Relaxed structures: P4/mbm Mo3B2(100) on Pnma YScO3(001)

5 cells of Mo3B2(100) on 2 of YScO3(001), with [010] along [100]; the film is strained by +0.4% and −4.9% in the plane and +1.6% along its normal. The learned potential PET-MAD placed the film on the substrate, for up to three pairs of terminations. DFT then relaxed up to 6 Å on each side of the interface, with the rest of the substrate held and the rest of the film rigid, and the same atoms of each slab alone.

The strained slab of P4/mbm Mo3B2(100) alone (40 B and 60 Mo atoms), relaxed in r2SCAN+rVV10:
100
Lattice="5.7148 0 0 0 15.7767 0 0 0 25.6" pbc="T T F"
B 0.751 1.933 7.151
B 0.752 5.089 7.151
B 0.751 8.244 7.151
B 0.751 11.399 7.151
B 0.751 14.555 7.151
Mo 4.931 0.356 7.487
Mo 4.931 3.511 7.487
Mo 4.931 6.666 7.487
Mo 4.931 9.822 7.487
Mo 4.931 12.977 7.487
Mo 2.064 0.355 8.216
Mo 2.064 3.511 8.216
Mo 2.064 6.666 8.216
Mo 2.064 9.821 8.216
Mo 2.064 12.977 8.216
B 3.668 1.933 8.628
B 3.668 5.089 8.628
B 3.668 8.244 8.628
B 3.668 11.399 8.628
B 3.668 14.555 8.628
Mo 0.163 1.934 9.351
Mo 0.163 5.089 9.351
Mo 0.163 8.244 9.351
Mo 0.163 11.4 9.351
Mo 0.163 14.555 9.351
B 2.393 1.933 9.958
B 2.393 5.089 9.958
B 2.393 8.244 9.958
B 2.393 11.399 9.958
B 2.393 14.555 9.958
Mo 4.022 0.356 10.428
Mo 4.022 3.511 10.428
Mo 4.022 6.667 10.428
Mo 4.022 9.822 10.428
Mo 4.022 12.977 10.428
Mo 1.191 0.356 11.334
Mo 1.191 3.511 11.334
Mo 1.191 6.666 11.334
Mo 1.191 9.822 11.334
Mo 1.191 12.977 11.334
B 5.254 1.934 11.702
B 5.254 5.089 11.702
B 5.254 8.244 11.702
B 5.254 11.399 11.702
B 5.254 14.555 11.702
Mo 3.036 1.934 12.39
Mo 3.036 5.089 12.39
Mo 3.036 8.245 12.39
Mo 3.036 11.4 12.39
Mo 3.036 14.555 12.39
B 0.827 1.933 13.069
B 0.827 5.088 13.069
B 0.827 8.243 13.069
B 0.827 11.399 13.069
B 0.827 14.554 13.069
Mo 4.905 0.356 13.44
Mo 4.905 3.512 13.44
Mo 4.905 6.667 13.44
Mo 4.905 9.822 13.44
Mo 4.905 12.977 13.44
Mo 2.049 0.355 14.361
Mo 2.049 3.511 14.361
Mo 2.049 6.666 14.361
Mo 2.049 9.822 14.361
Mo 2.049 12.977 14.361
B 3.676 1.933 14.743
B 3.676 5.088 14.743
B 3.676 8.243 14.743
B 3.676 11.399 14.743
B 3.676 14.554 14.743
Mo 0.178 1.934 15.421
Mo 0.178 5.089 15.421
Mo 0.178 8.244 15.421
Mo 0.178 11.4 15.421
Mo 0.178 14.555 15.421
B 2.349 1.931 16.143
B 2.349 5.086 16.143
B 2.349 8.241 16.143
B 2.349 11.397 16.143
B 2.349 14.552 16.143
Mo 3.984 0.353 16.513
Mo 3.984 3.508 16.513
Mo 3.984 6.664 16.513
Mo 3.984 9.819 16.513
Mo 3.984 12.974 16.513
Mo 1.161 0.354 17.359
Mo 1.161 3.509 17.359
Mo 1.161 6.665 17.359
Mo 1.161 9.82 17.359
Mo 1.161 12.975 17.359
B 5.22 1.929 17.705
B 5.22 5.084 17.705
B 5.22 8.24 17.705
B 5.22 11.395 17.705
B 5.22 14.55 17.705
Mo 3.153 1.939 18.409
Mo 3.153 5.094 18.409
Mo 3.153 8.25 18.409
Mo 3.153 11.405 18.409
Mo 3.153 14.56 18.409
